Relaxed structures from a DFT study of Mo(CH3C(CH2)(CH3)N) adsorbed on Mo(110)

They can include metastable forms and reference structures, such as a clean host or a free molecule. Learned potentials proposed many of the starting structures, and made any amorphous part.

A slab (C4H8Mo65N), relaxed in rev-vdW-DF2 with the first 32 atoms held:
78
Lattice="10.9074 0 0 -3.6358 10.2836 0 0 0 25" pbc="T T F"
Mo 0 0 6
Mo 2.727 0 6
Mo 5.454 0 6
Mo 8.181 0 6
Mo -0.909 2.571 6
Mo 1.818 2.571 6
Mo 4.545 2.571 6
Mo 7.272 2.571 6
Mo -1.818 5.142 6
Mo 0.909 5.142 6
Mo 3.636 5.142 6
Mo 6.363 5.142 6
Mo -2.727 7.713 6
Mo 0 7.713 6
Mo 2.727 7.713 6
Mo 5.454 7.713 6
Mo 0.909 1.285 8.226
Mo 3.636 1.285 8.226
Mo 6.363 1.285 8.226
Mo 9.089 1.285 8.226
Mo 0 3.856 8.226
Mo 2.727 3.856 8.226
Mo 5.454 3.856 8.226
Mo 8.181 3.856 8.226
Mo -0.909 6.427 8.226
Mo 1.818 6.427 8.226
Mo 4.545 6.427 8.226
Mo 7.272 6.427 8.226
Mo -1.818 8.998 8.226
Mo 0.909 8.998 8.226
Mo 3.636 8.998 8.226
Mo 6.363 8.998 8.226
Mo 1.799 2.539 10.431
Mo 4.532 2.547 10.444
Mo 3.649 5.144 10.449
Mo 5.481 7.736 10.435
Mo 8.178 0.014 10.461
Mo 7.262 2.57 10.47
Mo 9.986 2.571 10.457
Mo -1.817 5.145 10.476
Mo 0.913 5.133 10.457
Mo 6.367 5.147 10.495
Mo -2.714 7.709 10.46
Mo 0.005 7.701 10.476
Mo 2.729 7.729 10.451
Mo -0.907 10.266 10.47
Mo 1.814 10.279 10.458
Mo 7.27 10.28 10.465
Mo 0.927 1.307 12.576
Mo 3.669 1.264 12.611
Mo 6.362 1.339 12.619
Mo 9.097 1.303 12.614
Mo 2.732 3.844 12.616
Mo 0.042 3.864 12.624
Mo -0.904 6.416 12.621
Mo 4.509 6.529 12.639
Mo -1.832 8.975 12.595
Mo 0.921 8.99 12.623
Mo 3.617 9.023 12.607
Mo 6.369 8.997 12.571
Mo 5.488 3.82 12.701
Mo 8.292 3.838 12.667
Mo 1.825 6.441 12.681
Mo 7.24 6.355 12.699
N 5.631 5.401 14.106
Mo 3.545 5.165 14.444
C 7.991 5.303 14.583
H 8.31 4.215 14.709
H 8.78 5.853 15.126
C 6.597 5.458 15.256
H 6.755 7.637 15.35
H 6.342 3.335 15.692
C 6.483 6.792 16.002
C 6.291 4.301 16.217
H 5.451 6.954 16.353
H 5.279 4.405 16.654
H 7.154 6.795 16.874
H 7.013 4.297 17.048

A slab (C4H8Mo65N), relaxed in rev-vdW-DF2 with the first 32 atoms held:
78
Lattice="10.9074 0 0 -3.6358 10.2836 0 0 0 25" pbc="T T F"
Mo 0 0 6
Mo 2.727 0 6
Mo 5.454 0 6
Mo 8.181 0 6
Mo -0.909 2.571 6
Mo 1.818 2.571 6
Mo 4.545 2.571 6
Mo 7.272 2.571 6
Mo -1.818 5.142 6
Mo 0.909 5.142 6
Mo 3.636 5.142 6
Mo 6.363 5.142 6
Mo -2.727 7.713 6
Mo 0 7.713 6
Mo 2.727 7.713 6
Mo 5.454 7.713 6
Mo 0.909 1.285 8.226
Mo 3.636 1.285 8.226
Mo 6.363 1.285 8.226
Mo 9.089 1.285 8.226
Mo 0 3.856 8.226
Mo 2.727 3.856 8.226
Mo 5.454 3.856 8.226
Mo 8.181 3.856 8.226
Mo -0.909 6.427 8.226
Mo 1.818 6.427 8.226
Mo 4.545 6.427 8.226
Mo 7.272 6.427 8.226
Mo -1.818 8.998 8.226
Mo 0.909 8.998 8.226
Mo 3.636 8.998 8.226
Mo 6.363 8.998 8.226
Mo 0.923 5.164 10.43
Mo 5.435 7.679 10.434
Mo 4.54 10.261 10.435
Mo 0.017 0.01 10.462
Mo 2.726 0.028 10.459
Mo 5.456 -0.001 10.455
Mo -0.898 2.569 10.492
Mo 1.822 2.6 10.462
Mo 4.556 2.57 10.462
Mo 7.285 2.562 10.477
Mo -1.814 5.142 10.476
Mo 3.634 5.135 10.468
Mo 6.367 5.131 10.452
Mo -0.004 7.717 10.463
Mo 2.718 7.717 10.46
Mo 8.166 7.707 10.456
Mo 3.654 1.271 12.606
Mo 6.393 1.283 12.593
Mo -0.013 3.867 12.636
Mo 2.691 3.853 12.578
Mo 5.476 3.85 12.606
Mo -0.906 6.44 12.61
Mo 1.804 6.409 12.594
Mo 4.566 6.427 12.57
Mo 7.309 6.425 12.643
Mo 0.947 8.988 12.617
Mo 3.607 9.016 12.611
Mo 6.32 8.978 12.598
Mo 9.097 1.267 12.684
Mo 8.12 3.887 12.689
Mo -1.777 8.983 12.672
Mo 0.994 1.225 12.794
N 9.521 2.919 13.904
Mo -3.361 9.886 14.488
H 1.139 2.414 14.932
C 0.287 1.738 15.181
C 9.92 2.611 15.305
H 8.548 0.919 15.515
H 0.125 4.478 15.547
C 8.788 1.869 16.025
H 7.875 2.483 16.043
C -0.685 3.921 16.049
H -1.577 4.566 16.073
H 0.585 1.325 16.176
H 9.079 1.643 17.063
H -0.371 3.712 17.083

A slab (C4H8Mo65N), relaxed in rev-vdW-DF2 with the first 32 atoms held:
78
Lattice="10.9074 0 0 -3.6358 10.2836 0 0 0 25" pbc="T T F"
Mo 0 0 6
Mo 2.727 0 6
Mo 5.454 0 6
Mo 8.181 0 6
Mo -0.909 2.571 6
Mo 1.818 2.571 6
Mo 4.545 2.571 6
Mo 7.272 2.571 6
Mo -1.818 5.142 6
Mo 0.909 5.142 6
Mo 3.636 5.142 6
Mo 6.363 5.142 6
Mo -2.727 7.713 6
Mo 0 7.713 6
Mo 2.727 7.713 6
Mo 5.454 7.713 6
Mo 0.909 1.285 8.226
Mo 3.636 1.285 8.226
Mo 6.363 1.285 8.226
Mo 9.089 1.285 8.226
Mo 0 3.856 8.226
Mo 2.727 3.856 8.226
Mo 5.454 3.856 8.226
Mo 8.181 3.856 8.226
Mo -0.909 6.427 8.226
Mo 1.818 6.427 8.226
Mo 4.545 6.427 8.226
Mo 7.272 6.427 8.226
Mo -1.818 8.998 8.226
Mo 0.909 8.998 8.226
Mo 3.636 8.998 8.226
Mo 6.363 8.998 8.226
Mo 0.026 0.029 10.434
Mo 8.201 0.013 10.435
Mo 0.893 5.121 10.43
Mo 2.738 0 10.452
Mo 1.824 2.575 10.468
Mo 4.549 2.561 10.462
Mo 7.273 2.569 10.455
Mo 9.992 2.578 10.46
Mo 3.61 5.128 10.462
Mo 6.336 5.134 10.459
Mo 9.084 5.144 10.463
Mo -2.726 7.729 10.456
Mo 0.001 7.71 10.476
Mo 2.732 7.703 10.492
Mo 5.45 7.693 10.462
Mo 1.83 10.274 10.477
Mo 0.916 1.265 12.57
Mo 3.649 1.267 12.606
Mo 6.376 1.258 12.593
Mo 9.063 1.307 12.611
Mo 5.473 3.844 12.606
Mo 8.204 3.824 12.617
Mo 0.013 3.876 12.594
Mo 2.718 3.891 12.579
Mo -0.92 6.42 12.61
Mo 1.804 6.436 12.637
Mo -1.803 8.964 12.643
Mo 6.368 9.045 12.598
Mo 7.3 6.394 12.671
Mo 0.86 9.045 12.689
Mo 3.656 8.998 12.682
Mo 4.631 6.367 12.795
N 2.241 8.047 13.904
Mo 5.923 7.585 14.488
H 3.557 5.835 14.934
C 3.911 6.864 15.182
C 2.666 7.776 15.306
H 3.805 9.635 15.506
H 1.272 6.111 15.555
C 2.994 9.093 16.022
H 2.11 9.749 16.044
C 1.531 7.061 16.053
H 0.627 7.69 16.076
H 4.402 6.723 16.176
H 1.833 6.838 17.088
H 3.31 8.895 17.059

A slab (C4H8Mo65N), relaxed in rev-vdW-DF2 with the first 32 atoms held:
78
Lattice="10.9074 0 0 -3.6358 10.2836 0 0 0 25" pbc="T T F"
Mo 0 0 6
Mo 2.727 0 6
Mo 5.454 0 6
Mo 8.181 0 6
Mo -0.909 2.571 6
Mo 1.818 2.571 6
Mo 4.545 2.571 6
Mo 7.272 2.571 6
Mo -1.818 5.142 6
Mo 0.909 5.142 6
Mo 3.636 5.142 6
Mo 6.363 5.142 6
Mo -2.727 7.713 6
Mo 0 7.713 6
Mo 2.727 7.713 6
Mo 5.454 7.713 6
Mo 0.909 1.285 8.226
Mo 3.636 1.285 8.226
Mo 6.363 1.285 8.226
Mo 9.089 1.285 8.226
Mo 0 3.856 8.226
Mo 2.727 3.856 8.226
Mo 5.454 3.856 8.226
Mo 8.181 3.856 8.226
Mo -0.909 6.427 8.226
Mo 1.818 6.427 8.226
Mo 4.545 6.427 8.226
Mo 7.272 6.427 8.226
Mo -1.818 8.998 8.226
Mo 0.909 8.998 8.226
Mo 3.636 8.998 8.226
Mo 6.363 8.998 8.226
Mo 4.573 2.614 10.411
Mo 8.171 7.693 10.441
Mo 5.452 0.012 10.462
Mo -0.907 2.567 10.461
Mo 1.837 2.579 10.451
Mo 7.287 2.572 10.463
Mo -1.813 5.132 10.468
Mo 0.914 5.13 10.451
Mo 6.367 5.148 10.462
Mo 3.623 5.156 10.463
Mo -0.002 7.715 10.505
Mo 2.71 7.719 10.476
Mo 5.448 7.713 10.456
Mo -0.914 10.261 10.459
Mo 4.54 10.279 10.465
Mo 7.266 10.265 10.458
Mo 0.862 1.288 12.65
Mo 6.399 1.278 12.614
Mo 9.059 1.286 12.627
Mo 3.687 1.353 12.564
Mo 0.021 3.823 12.634
Mo 5.463 3.84 12.577
Mo 8.179 3.85 12.597
Mo 2.689 3.898 12.63
Mo -0.917 6.35 12.569
Mo 4.567 6.416 12.592
Mo 7.242 6.436 12.589
Mo 3.633 9.003 12.597
Mo 6.374 8.997 12.606
Mo 1.846 6.448 12.68
Mo -1.868 8.999 12.688
Mo 0.918 8.97 12.803
N -0.514 8.916 14.34
Mo 2.509 0.532 14.459
C 1.522 7.721 14.679
H 1.773 6.63 14.838
H -0.736 6.133 14.862
H 2.362 8.258 15.15
C 0.173 8.078 15.36
C -0.66 6.853 15.712
H -1.682 7.135 16.002
H 0.977 9.836 16.363
H -0.185 6.283 16.526
C 0.401 8.93 16.614
H -0.561 9.228 17.064
H 0.969 8.364 17.369

A slab (C4H8Mo65N), relaxed in rev-vdW-DF2 with the first 32 atoms held:
78
Lattice="10.9074 0 0 -3.6358 10.2836 0 0 0 25" pbc="T T F"
Mo 0 0 6
Mo 2.727 0 6
Mo 5.454 0 6
Mo 8.181 0 6
Mo -0.909 2.571 6
Mo 1.818 2.571 6
Mo 4.545 2.571 6
Mo 7.272 2.571 6
Mo -1.818 5.142 6
Mo 0.909 5.142 6
Mo 3.636 5.142 6
Mo 6.363 5.142 6
Mo -2.727 7.713 6
Mo 0 7.713 6
Mo 2.727 7.713 6
Mo 5.454 7.713 6
Mo 0.909 1.285 8.226
Mo 3.636 1.285 8.226
Mo 6.363 1.285 8.226
Mo 9.089 1.285 8.226
Mo 0 3.856 8.226
Mo 2.727 3.856 8.226
Mo 5.454 3.856 8.226
Mo 8.181 3.856 8.226
Mo -0.909 6.427 8.226
Mo 1.818 6.427 8.226
Mo 4.545 6.427 8.226
Mo 7.272 6.427 8.226
Mo -1.818 8.998 8.226
Mo 0.909 8.998 8.226
Mo 3.636 8.998 8.226
Mo 6.363 8.998 8.226
Mo -0.897 2.594 10.441
Mo 7.278 2.583 10.435
Mo 6.362 5.13 10.447
Mo -2.707 7.705 10.449
Mo 5.436 7.686 10.425
Mo 0.002 0.03 10.465
Mo 2.737 0 10.5
Mo 1.829 2.562 10.472
Mo 4.536 2.563 10.466
Mo 0.911 5.141 10.472
Mo 3.63 5.135 10.463
Mo -1.817 5.152 10.457
Mo 0.002 7.705 10.451
Mo 2.713 7.702 10.456
Mo 1.83 10.277 10.482
Mo 4.545 10.27 10.47
Mo 6.32 1.306 12.633
Mo -0.015 3.837 12.584
Mo 2.72 3.836 12.604
Mo 5.437 3.85 12.602
Mo 8.143 3.917 12.601
Mo 4.566 6.427 12.58
Mo 7.317 6.372 12.634
Mo -0.884 6.458 12.607
Mo 1.855 6.475 12.607
Mo 6.457 8.885 12.594
Mo -1.793 8.983 12.646
Mo 0.972 9.026 12.644
Mo 0.859 1.233 12.699
Mo 3.625 1.32 12.685
Mo 9.019 1.377 12.685
Mo 3.767 8.995 12.7
N 7.545 0.324 14.134
C 5.079 0.383 14.447
Mo 5.994 10.196 14.48
H 1.106 9.585 14.624
H 4.319 0.956 15.025
C 6.479 0.479 15.197
H 6.488 2.666 15.297
H 2.905 8.628 15.65
C 6.63 1.798 15.959
C 2.978 9.591 16.179
H 7.641 1.867 16.39
H 3.957 9.635 16.691
H 5.896 1.854 16.776
H 2.189 9.638 16.945
